Relaxed point defects in AgHg2GaSe4 (I-4)

Each is one defect in a periodic cell, named by the atoms that it adds and removes. Nearby atoms may have rearranged, and its site needn't be the most stable one. Unless it was free, the lattice is the bulk crystal's, which may come from another functional.

Ga in place of one Se atom (Ag6Ga7Hg12Se23, charge -1), relaxed in r2SCAN:
48
Lattice="2.9998 -8.9993 -6.0348 2.9998 8.9993 -6.0348 8.9993 -2.9998 6.0348" pbc="T T T"
Hg 5.984 -2.845 -9.121
Hg 5.98 2.954 -9.052
Se 7.543 -4.502 -7.7
Se 10.432 -1.403 -7.701
Se 4.373 -1.385 -7.578
Se 7.675 1.411 -7.609
Se 4.48 4.722 -7.647
Ag 9.135 -3.082 -6.171
Hg 6.05 -5.926 -6.01
Ag 3.007 -3.012 -6.009
Hg 6.053 -0.01 -5.973
Ag 9.023 2.995 -5.975
Se 7.483 -1.752 -4.591
Se 4.514 1.714 -4.618
Se 7.343 4.451 -4.551
Se 7.46 -7.608 -4.452
Se 13.428 -1.666 -4.483
Se 4.587 7.745 -4.543
Se 10.632 -4.352 -4.434
Se 4.6 -4.349 -4.388
Se 10.621 1.604 -4.441
Ga 6.081 -2.945 -3.058
Hg 2.995 0.141 -3.079
Ga 5.885 3.089 -3.122
Ga 6.016 -8.985 -3.037
Hg 8.992 -5.907 -2.962
Ga 12.039 -3.009 -3.011
Ga 11.954 3.023 -3.01
Hg 9.079 5.818 -2.956
Hg 8.84 -0.026 -2.812
Ga 7.276 1.61 -1.854
Se 10.665 -7.596 -1.577
Se 10.724 -1.569 -1.612
Se 4.851 -1.34 -1.639
Se 7.358 -4.34 -1.518
Se 10.374 4.035 -1.492
Se 1.363 1.526 -1.428
Ag 11.743 5.811 -0.195
Hg 3.134 -2.767 -0.095
Ag 11.977 0.193 -0.132
Hg 8.983 -8.967 0.007
Hg 9.143 -2.966 -0.027
Ag 6.283 0.075 0.098
Hg 8.204 2.222 0.439
Se 10.432 -4.618 1.641
Se 7.695 -1.46 1.699
Se 10.435 1.347 1.679
Ga 9.093 -0.05 3.126

Ga in place of one Se atom (Ag6Ga7Hg12Se23, charge -3), relaxed in r2SCAN:
48
Lattice="2.9998 -8.9993 -6.0348 2.9998 8.9993 -6.0348 8.9993 -2.9998 6.0348" pbc="T T T"
Hg 5.851 -3.06 -9.143
Ga 8.999 0.009 -8.991
Hg 5.97 2.953 -9
Se 7.604 -4.394 -7.652
Se 10.436 -1.389 -7.615
Se 4.43 -1.333 -7.62
Se 4.358 4.614 -7.645
Se 7.655 1.424 -7.543
Ag 3.13 -3.081 -6.171
Hg 6.171 -5.939 -6.077
Ag 9.174 -3.051 -5.96
Hg 6.055 5.934 -6.023
Ag 3.202 -8.847 -5.873
Hg 6.024 -0.01 -5.913
Se 4.549 1.754 -4.558
Se 4.587 -4.459 -4.459
Se 10.812 -4.425 -4.488
Se 7.417 -1.731 -4.494
Se 13.393 -1.613 -4.464
Se 7.425 -7.679 -4.426
Se 10.614 1.645 -4.378
Se 7.385 4.348 -4.396
Se 4.65 7.597 -4.392
Hg 9.074 -5.9 -3.164
Hg 3.044 0.056 -3.178
Ga 5.996 -3.038 -3.087
Ga 11.99 -2.992 -2.997
Ga 5.959 2.943 -2.867
Hg 8.585 0.203 -2.615
Se 4.595 -1.642 -1.668
Se 10.686 -1.533 -1.655
Se 11.013 4.619 -1.66
Se 10.652 -7.617 -1.649
Se 7.368 -4.417 -1.617
Se 1.476 1.641 -1.603
Ga 7.019 1.6 -1.185
Hg 8.96 3.108 -0.857
Hg 9.111 -2.969 -0.135
Hg 8.989 -8.872 0.023
Ag 5.94 -0.215 0.049
Ag 11.852 0.13 0.021
Ag 6.059 -5.968 0.077
Se 10.531 -4.658 1.433
Se 10.22 1.493 1.497
Se 7.685 -1.424 1.569
Ga 9.104 -5.943 2.903
Hg 6.07 -3.055 2.966
Ga 9.082 0.009 2.984

Ga in place of one Se atom (Ag6Ga7Hg12Se23, charge +2, atomic moments summing to 0.6 μB), relaxed in r2SCAN:
48
Lattice="2.9998 -8.9993 -6.0348 2.9998 8.9993 -6.0348 8.9993 -2.9998 6.0348" pbc="T T T"
Hg 6.074 -2.913 -9.045
Se 7.743 1.46 -7.666
Se 7.658 -4.607 -7.584
Se 4.383 -1.44 -7.6
Se 10.397 -1.401 -7.635
Se 4.472 4.615 -7.636
Hg 6.002 0.154 -6.223
Hg 5.898 -5.94 -6.051
Ag 2.991 -2.961 -5.983
Ag 8.966 -2.91 -6.049
Ag 8.971 3.058 -5.99
Se 7.425 -7.542 -4.474
Se 10.578 -4.311 -4.472
Se 7.322 -1.56 -4.509
Se 13.42 -1.641 -4.472
Se 4.493 1.604 -4.548
Se 10.576 1.625 -4.469
Se 7.34 4.395 -4.479
Se 4.604 7.687 -4.497
Se 4.612 -4.297 -4.424
Hg 9.343 -0.425 -3.39
Ga 5.811 3.06 -3.213
Hg 3.042 -6.032 -3.098
Ga 6.055 -9.01 -3.05
Hg 9.062 -5.969 -2.986
Ga 6.069 -2.993 -2.992
Ga 12.07 -3.037 -3.029
Hg 2.913 0.014 -3.039
Ga 11.983 2.935 -2.967
Hg 8.981 5.942 -2.981
Se 10.684 -7.561 -1.564
Se 7.382 -4.414 -1.563
Se 4.752 -1.453 -1.626
Se 10.72 -1.656 -1.535
Se 1.327 1.534 -1.504
Se 10.48 4.222 -1.544
Ga 6.966 1.816 -1.22
Hg 3.039 -2.842 -0.091
Ag 12.014 0.101 -0.116
Ag 11.848 5.888 -0.083
Hg 9.046 -8.979 -0.043
Hg 9.015 -3.052 -0.001
Ag 5.963 -0.101 0.211
Hg 8.985 2.822 0.249
Se 10.359 -4.666 1.633
Se 7.653 -1.422 1.636
Se 10.515 1.28 1.687
Ga 9.017 -0.031 3.089

Ga in place of one Se atom (Ag6Ga7Hg12Se23, charge -2, atomic moments summing to 0.6 μB), relaxed in r2SCAN:
48
Lattice="2.9998 -8.9993 -6.0348 2.9998 8.9993 -6.0348 8.9993 -2.9998 6.0348" pbc="T T T"
Hg 5.993 -2.827 -9.076
Hg 5.989 2.941 -9.047
Se 7.566 -4.493 -7.686
Se 10.452 -1.394 -7.702
Se 4.443 4.677 -7.674
Se 4.368 -1.358 -7.57
Se 7.652 1.398 -7.578
Ag 9.163 -3.069 -6.155
Hg 6.054 -5.907 -6.047
Ag 3.015 -3.006 -6.021
Ag 8.986 3.03 -5.978
Hg 6.031 -0.008 -5.9
Se 4.447 1.733 -4.654
Se 7.466 -1.774 -4.597
Se 10.69 -4.344 -4.452
Se 13.442 -1.671 -4.49
Se 10.639 1.64 -4.488
Se 7.304 4.391 -4.488
Se 4.628 7.711 -4.511
Se 7.424 -7.555 -4.404
Se 4.584 -4.366 -4.399
Ga 6.056 -2.952 -3.069
Hg 3.052 0.1 -3.066
Ga 5.851 2.978 -3.062
Ga 6.013 -8.977 -3.011
Hg 9.058 -5.863 -3.001
Ga 12.029 -2.985 -3.005
Hg 9.069 5.767 -2.979
Hg 8.836 0.127 -2.826
Ga 7.027 1.403 -1.738
Se 10.67 -7.593 -1.589
Se 10.693 -1.548 -1.641
Se 4.827 -1.401 -1.609
Se 7.353 -4.353 -1.543
Se 1.386 1.543 -1.46
Se 10.489 4.091 -1.495
Ag 11.847 5.826 -0.157
Hg 3.151 -2.859 -0.112
Hg 9.115 -2.947 -0.064
Ag 11.896 0.225 -0.141
Hg 9.006 -8.972 0.008
Hg 8.402 2.308 0.16
Ag 6.178 0.059 0.268
Se 10.442 -4.593 1.608
Se 7.697 -1.468 1.708
Se 10.454 1.38 1.706
Ga 8.989 -5.971 2.987
Ga 9.097 -0.029 3.103

Ga in place of one Ag atom (Ag5Ga7Hg12Se24, charge +2), relaxed in r2SCAN:
48
Lattice="2.9998 -8.9993 -6.0348 2.9998 8.9993 -6.0348 8.9993 -2.9998 6.0348" pbc="T T T"
Hg 5.884 -3.069 -9.034
Se 7.585 -4.604 -7.632
Se 4.402 -1.383 -7.628
Se 10.253 -1.382 -7.648
Se 7.609 1.44 -7.6
Se 4.364 4.529 -7.637
Ag 8.936 -3.013 -6.071
Hg 6 0.024 -5.976
Ag 3.006 2.951 -6.039
Ag 8.99 3.008 -5.988
Hg 6.049 -5.973 -5.928
Se 13.469 -1.689 -4.629
Se 4.481 7.686 -4.582
Se 7.433 -7.676 -4.472
Se 4.586 -4.304 -4.481
Se 10.558 -4.348 -4.486
Se 7.41 -1.639 -4.446
Se 4.572 1.637 -4.405
Se 10.618 1.682 -4.402
Se 7.387 4.391 -4.418
Ga 5.928 -8.92 -3.054
Hg 3.078 -5.976 -3.053
Ga 12.04 -3.07 -3.079
Hg 8.971 -5.987 -3.025
Ga 6.016 -2.997 -3
Hg 3.082 -0.115 -3.037
Hg 9.014 -0.026 -3.048
Ga 6 2.996 -2.986
Se 10.724 -1.599 -1.665
Se 10.652 -7.562 -1.58
Se 7.352 -4.424 -1.569
Se 7.442 1.635 -1.593
Se 4.699 -1.587 -1.519
Se 10.69 4.478 -1.451
Se 1.306 1.483 -1.439
Hg 8.894 -8.884 -0.126
Hg 3.038 -3.082 -0.101
Hg 9.047 -2.987 -0.113
Ag 11.994 -5.935 -0.02
Ag 6.111 0.04 -0.028
Ga 11.988 5.985 -0.009
Hg 8.974 2.937 0.148
Se 10.405 -4.595 1.58
Se 7.61 -1.415 1.564
Se 10.39 1.225 1.623
Ga 9.078 -5.967 3.046
Hg 5.932 -2.901 2.97
Ga 8.92 -0.079 3.077

Ga in place of one Hg atom (Ag6Ga7Hg11Se24, charge +1), relaxed in r2SCAN:
48
Lattice="2.9998 -8.9993 -6.0348 2.9998 8.9993 -6.0348 8.9993 -2.9998 6.0348" pbc="T T T"
Hg 6.06 -3.042 -9.05
Ga 8.969 -0.068 -8.964
Hg 5.931 3.008 -9.027
Se 7.679 -4.668 -7.629
Se 10.383 -1.431 -7.567
Se 4.332 4.608 -7.595
Se 4.487 -1.292 -7.491
Se 7.508 1.29 -7.465
Hg 6.017 -6.036 -6.033
Ag 3.081 -2.98 -6.034
Ag 8.989 -3.026 -6.008
Ga 5.989 -0.005 -6.031
Se 7.28 -1.538 -4.601
Se 4.701 1.513 -4.592
Se 13.424 -1.646 -4.454
Se 10.589 1.665 -4.51
Se 7.417 4.377 -4.475
Se 7.34 -7.65 -4.354
Se 4.573 -4.417 -4.437
Se 10.632 -4.356 -4.405
Se 4.577 7.645 -4.433
Ga 5.929 -2.968 -3.056
Hg 2.96 -0.073 -3.066
Hg 9.009 0.048 -3.071
Ga 6.061 2.961 -3.065
Hg 9.013 -6.015 -3.016
Ga 12.019 -2.948 -2.974
Se 7.333 -4.366 -1.651
Se 10.694 -7.564 -1.57
Se 4.633 -1.555 -1.582
Se 10.579 -1.581 -1.597
Se 1.408 1.579 -1.62
Se 7.366 1.565 -1.579
Se 10.646 4.411 -1.586
Ag 5.97 -5.978 -0.074
Hg 9.045 -8.968 -0.01
Hg 2.99 -2.984 -0.006
Hg 8.923 -2.997 0.002
Ag 11.988 -0.053 0.003
Ag 0.024 0.014 -0.034
Hg 9.012 3.01 -0.006
Ag 5.953 0.047 0.052
Se 10.374 -4.658 1.521
Se 7.582 -1.329 1.587
Se 10.435 1.375 1.596
Ga 8.986 -5.999 3.001
Hg 6.014 -2.999 3.015
Ga 9.021 0.003 3.022

Hg in place of one Ag atom (Ag15Ga16Hg33Se64, charge +1), relaxed in r2SCAN:
128
Lattice="11.9991 11.9991 0 -11.9991 11.9991 0 0 11.9991 12.0695" pbc="T T T"
Ag -6.011 6.018 0.008
Hg 3.011 9.026 0.013
Ag -5.975 12.014 0.006
Ag 5.968 12.01 0.003
Hg -2.99 15.018 0.016
Hg -8.899 15.079 0.078
Hg -3.055 20.978 0.065
Se 1.589 4.656 1.577
Se 4.405 7.348 1.576
Se -1.599 7.355 1.58
Se -4.403 10.627 1.582
Se 1.585 10.632 1.581
Se 7.558 10.632 1.597
Se -7.57 13.346 1.597
Se -1.601 13.345 1.582
Se 4.387 13.351 1.58
Se 10.367 13.422 1.601
Se -4.422 16.63 1.576
Se 1.583 16.62 1.579
Se 7.573 16.628 1.596
Se -1.606 19.319 1.575
Se 4.4 19.353 1.594
Se 1.6 22.564 1.593
Ga -2.991 5.989 3.013
Hg -5.991 9.009 3.02
Hg 0.001 8.998 3.013
Ga -9.002 12.007 3.013
Ga -2.996 11.984 3.02
Ga 3.001 11.98 3.02
Hg -5.985 15.016 3.046
Hg -0.019 14.993 3.014
Hg 5.967 14.981 3.023
Ga -8.986 17.997 3.025
Ga -3.013 17.97 3.025
Ga 2.989 17.978 3.012
Hg -6.026 20.972 3.041
Ga -3 23.958 3.021
Hg -11.949 15.055 3.082
Hg -0.067 20.933 3.076
Se 1.65 7.403 4.448
Se 1.654 13.409 4.442
Se 7.657 13.396 4.437
Se 7.648 19.396 4.444
Se 4.353 22.594 4.444
Se -1.636 10.577 4.458
Se 4.372 10.591 4.464
Se -4.352 13.395 4.45
Se -7.634 16.589 4.465
Se -1.637 16.583 4.461
Se 4.366 16.597 4.461
Se 10.366 16.597 4.476
Se -4.354 19.394 4.452
Se 1.646 19.392 4.46
Se -1.629 22.59 4.477
Se 1.642 25.391 4.462
Hg 0.019 6.034 6.042
Ag -3.003 9.004 6.03
Ag 3.01 9.007 6.025
Hg -6.007 12.03 6.023
Hg 0.011 12.021 5.99
Ag -8.998 15.02 6.041
Ag -3.011 15.016 6.027
Ag 2.995 15.025 6.028
Ag 8.988 15.017 6.036
Hg -5.991 18.017 6.038
Hg -0.002 18.007 6.041
Hg 6.011 18.026 6.037
Ag -3.011 21.002 6.044
Ag 3.003 21.019 6.034
Hg -5.974 24.013 6.029
Hg 0.01 24.02 6.081
Se 1.396 10.351 7.6
Se -1.408 13.621 7.6
Se 4.596 13.634 7.6
Se -4.603 16.347 7.614
Se 1.394 16.339 7.625
Se 7.395 16.35 7.616
Se -7.408 19.628 7.614
Se -1.411 19.628 7.612
Se 4.59 19.634 7.614
Se 10.592 19.641 7.626
Se -4.597 22.348 7.617
Se 1.407 22.344 7.619
Se 7.389 22.348 7.597
Se -1.425 25.635 7.617
Se 4.58 25.627 7.612
Se 1.395 28.348 7.611
Hg -3.075 12.051 8.989
Ga -0.018 14.978 9.049
Hg -8.987 17.973 9.025
Hg -3.027 18.015 9.027
Hg 2.977 18.017 9.043
Ga -5.983 20.97 9.048
Hg -8.938 23.93 8.988
Ga 0.002 26.982 9.049
Ga 5.985 26.992 9.043
Hg -2.993 29.978 9.044
Ga -11.971 20.98 9.054
Ga 0.001 20.982 9.051
Ga 5.998 20.99 9.056
Hg -3.003 23.988 9.057
Hg 2.987 24.004 9.056
Ga -5.989 26.975 9.058
Se 1.451 13.616 10.475
Se -1.343 16.423 10.464
Se 4.649 16.411 10.464
Se -4.631 19.581 10.503
Se 1.372 19.598 10.497
Se 7.375 19.584 10.482
Se -7.324 22.391 10.492
Se -1.348 22.399 10.479
Se 4.641 22.399 10.481
Se 10.582 22.375 10.467
Se -4.625 25.585 10.499
Se 1.363 25.587 10.493
Se 7.336 25.589 10.501
Se -1.359 28.385 10.48
Se 4.647 28.402 10.485
Se 1.364 31.553 10.483
Hg -3.048 15.103 11.996
Hg -8.955 20.95 12.011
Hg -0.005 12.031 12.061
Ag -0.003 18.039 12.065
Ag 6.002 18.019 12.058
Hg -2.985 21.024 12.062
Ag -0.004 24.014 12.068
Hg 3.004 27.018 12.058
Ag -0.007 29.978 12.064

One Ag vacancy (Ag15Ga16Hg32Se64, charge -1), relaxed in r2SCAN:
127
Lattice="11.9991 11.9991 0 -11.9991 11.9991 0 0 11.9991 12.0695" pbc="T T T"
Ag 0.009 5.966 0.003
Hg -2.994 9.008 0.006
Hg 3.017 15.024 0.012
Ag 5.998 18.013 0.028
Ag -0.008 18.05 0.006
Hg 9.125 14.896 0.104
Hg 2.904 21.134 0.091
Se 10.531 13.138 1.465
Se 7.624 16.598 1.549
Se 1.475 22.829 1.487
Se 1.589 4.576 1.573
Se -1.596 7.335 1.573
Se 4.395 7.34 1.579
Se -4.417 10.629 1.577
Se 1.594 10.627 1.577
Se 7.616 10.625 1.568
Se 4.412 13.347 1.579
Se -7.628 13.359 1.564
Se -1.6 13.353 1.579
Se -4.403 16.642 1.58
Se 1.59 16.642 1.578
Se -1.591 19.404 1.58
Se 4.366 19.379 1.554
Hg 11.92 14.888 2.901
Hg 0.065 21.104 2.928
Ga 2.979 5.961 2.998
Hg -0.015 8.993 3.009
Hg 6.011 9.008 2.986
Ga -2.997 11.98 3.017
Ga 3.004 11.99 3.017
Ga 9.029 12.016 2.991
Hg -6.026 14.988 2.981
Hg 0.007 15 3.016
Hg 6.008 15.012 3.007
Ga -2.973 18.014 3.001
Ga 3.003 18.005 3.016
Ga 9.004 17.962 3.011
Hg 5.98 20.982 3.007
Ga 2.979 23.964 2.997
Se 1.636 7.389 4.44
Se -4.362 13.397 4.439
Se 7.654 13.408 4.436
Se 10.386 16.552 4.421
Se -4.351 19.402 4.443
Se 1.633 19.426 4.419
Se 7.648 19.387 4.435
Se -1.642 22.582 4.448
Se 1.651 25.41 4.434
Se -1.623 10.594 4.464
Se 4.375 10.589 4.454
Se 1.643 13.392 4.451
Se -7.634 16.588 4.455
Se -1.62 16.6 4.456
Se 4.366 16.595 4.452
Se 4.359 22.576 4.451
Ag -3.006 9.012 6.03
Ag 2.99 9.008 6.026
Hg -5.976 11.988 6.041
Hg 5.996 12.04 6.04
Ag -8.999 15.001 6.035
Ag -2.996 15.013 6.026
Ag 3.004 15.008 6.035
Ag 9.004 15.022 6.031
Hg -5.99 18.018 6.036
Hg 0.034 18.028 6.038
Hg 6.01 18.015 6.036
Hg 11.988 17.999 6.029
Ag -3.002 21.016 6.037
Ag 2.996 20.997 6.036
Hg 0.009 24.016 5.985
Hg 0.014 12.018 6.087
Se 1.413 10.345 7.627
Se -1.42 13.639 7.626
Se 4.555 13.613 7.649
Se -4.596 16.348 7.619
Se 1.409 16.338 7.632
Se 7.392 16.345 7.627
Se -7.414 19.632 7.618
Se -1.411 19.621 7.623
Se 4.596 19.625 7.627
Se 10.58 19.631 7.623
Se -4.609 22.358 7.618
Se 1.395 22.352 7.61
Se 7.431 22.358 7.647
Se -1.403 25.624 7.609
Se 4.602 25.619 7.619
Se 1.404 28.355 7.624
Hg -3.008 24.008 9.047
Hg 2.997 23.985 9.046
Ga 0.022 14.959 9.081
Ga 5.98 14.983 9.058
Hg -2.996 17.976 9.085
Hg 3.006 17.98 9.062
Hg 8.978 18.006 9.065
Ga -6.024 21.008 9.068
Ga 0.008 20.982 9.053
Ga 6.021 20.981 9.058
Ga 11.977 21.009 9.07
Hg 9.1 23.926 9.146
Ga 0 26.984 9.053
Ga 6.029 26.963 9.07
Hg 2.986 30.015 9.085
Hg 2.883 12.075 9.153
Se -1.367 16.369 10.498
Se 4.615 16.362 10.513
Se -4.645 19.593 10.494
Se 1.364 19.576 10.499
Se 7.397 19.62 10.524
Se -7.405 22.405 10.483
Se -1.356 22.396 10.481
Se 4.658 22.398 10.483
Se -4.644 25.584 10.499
Se 1.374 25.589 10.496
Se 7.42 25.583 10.498
Se -1.348 28.406 10.486
Se 4.659 28.392 10.484
Se 1.376 31.618 10.508
Se 1.148 13.457 10.608
Se 10.843 22.514 10.575
Hg 2.883 14.899 11.96
Ag 5.997 18.011 12.039
Hg 9.117 21.131 11.984
Hg 3.015 21.01 12.058
Ag -6.039 23.997 12.063
Ag -0.001 24.01 12.067
Ag 6.034 24.019 12.061
Hg -2.998 27.022 12.06

Ag in place of one Hg atom (Ag17Ga16Hg31Se64, charge -1), relaxed in r2SCAN:
128
Lattice="11.9991 11.9991 0 -11.9991 11.9991 0 0 11.9991 12.0695" pbc="T T T"
Ag -0.005 0.044 0.019
Ag 0.011 5.992 0.032
Hg -9.001 9.027 0.014
Hg -2.989 9.008 0.017
Hg 3.001 9.007 0
Ag -6.013 12.016 0.002
Hg 2.973 3.1 0.073
Hg 9.044 14.955 0.073
Se 1.548 4.629 1.639
Se -1.609 7.351 1.592
Se 4.407 7.364 1.579
Se -4.413 10.64 1.583
Se 1.583 10.63 1.585
Se 7.57 10.623 1.574
Se -7.606 13.352 1.578
Se -1.601 13.356 1.581
Se 4.402 13.357 1.587
Se 10.427 13.354 1.624
Se -4.415 16.63 1.587
Se 1.59 16.635 1.581
Se 7.589 16.641 1.578
Se -1.597 19.357 1.579
Se 4.402 19.353 1.582
Se 1.597 22.643 1.589
Ga 2.979 5.987 2.989
Hg 0.005 8.968 3.028
Hg 5.991 9 3.001
Ga -3.004 11.992 3.024
Ga 2.997 11.986 3.018
Ga 9.009 11.991 2.981
Hg -6.031 14.992 3.014
Hg -0.004 15.001 3.016
Hg 6.021 15.004 3.018
Ga -3.001 17.994 3.016
Ga 3.003 17.992 3.023
Hg -0.01 21.027 3.015
Hg 5.999 20.998 3.032
Ag -0.003 26.983 3.015
Ga 8.999 17.975 3.052
Ga 3.003 24.001 3.053
Se 7.651 13.395 4.441
Se 10.371 16.552 4.403
Se -4.356 19.403 4.448
Se 1.638 19.407 4.445
Se 1.647 25.432 4.403
Se 1.641 7.388 4.46
Se -1.631 10.59 4.458
Se 4.358 10.588 4.463
Se -4.359 13.408 4.453
Se 1.64 13.401 4.453
Se -7.644 16.597 4.454
Se -1.634 16.594 4.462
Se 4.366 16.589 4.463
Se 7.634 19.413 4.458
Se -1.64 22.598 4.46
Se 4.378 22.575 4.469
Ag -3.001 9.014 6.043
Ag 2.986 8.997 6.028
Hg -6.004 12.018 6.041
Hg 0.001 12.013 6.048
Hg 6.013 12.024 6.018
Ag -3.002 15.013 6.047
Ag 2.997 15.01 6.046
Ag 9.024 15.021 6.013
Hg -6.007 18.01 6.02
Hg 0.007 18.023 6.044
Hg 6.013 18.015 6.043
Hg 11.916 17.974 5.972
Ag -2.999 21.018 6.029
Ag 2.989 21.012 6.044
Hg 0.069 24.055 5.965
Ag 2.975 26.995 6.015
Se 1.408 10.357 7.623
Se -1.41 13.635 7.629
Se 4.595 13.628 7.619
Se 7.41 16.344 7.609
Se -4.604 16.364 7.62
Se 1.401 16.361 7.626
Se -7.411 19.632 7.616
Se -1.417 19.637 7.622
Se 4.589 19.633 7.623
Se 10.598 19.635 7.616
Se -4.602 22.356 7.615
Se 1.385 22.358 7.614
Se 7.402 22.363 7.626
Se -1.395 25.62 7.597
Se 4.584 25.643 7.615
Se 1.382 28.362 7.594
Hg 8.994 18.005 9.035
Hg -2.993 24.01 9.033
Hg 2.991 23.994 9.031
Ga 0 26.987 9.037
Hg 2.977 29.988 9.028
Hg 2.983 12.02 9.069
Ga 0.001 14.996 9.072
Hg -2.992 17.988 9.07
Hg 3 18.003 9.073
Ga -6.002 20.991 9.052
Ga 0.004 20.992 9.056
Ga 5.999 20.994 9.056
Hg 8.992 24.005 9.075
Ga -5.999 26.996 9.052
Ga 6 26.988 9.054
Ga -0.004 32.993 9.056
Se 1.38 13.617 10.516
Se -1.367 16.391 10.507
Se 4.642 16.394 10.487
Se -4.634 19.595 10.493
Se 1.352 19.584 10.503
Se 7.368 19.594 10.493
Se -7.36 22.401 10.481
Se -1.366 22.398 10.482
Se 4.634 22.403 10.481
Se 10.655 22.412 10.492
Se -4.636 25.586 10.49
Se 1.365 25.589 10.488
Se 7.367 25.608 10.5
Se -1.36 28.4 10.474
Se 4.637 28.407 10.476
Se 1.371 31.595 10.493
Ag -5.997 18.007 12.068
Ag 5.996 18.011 12.066
Hg 9.007 21.03 12.067
Ag -0.005 24.006 12.063
Ag 5.996 24.017 12.059
Hg -3.001 27.018 12.064
Hg 3.009 27.011 12.065
Ag -0.002 30.011 12.059
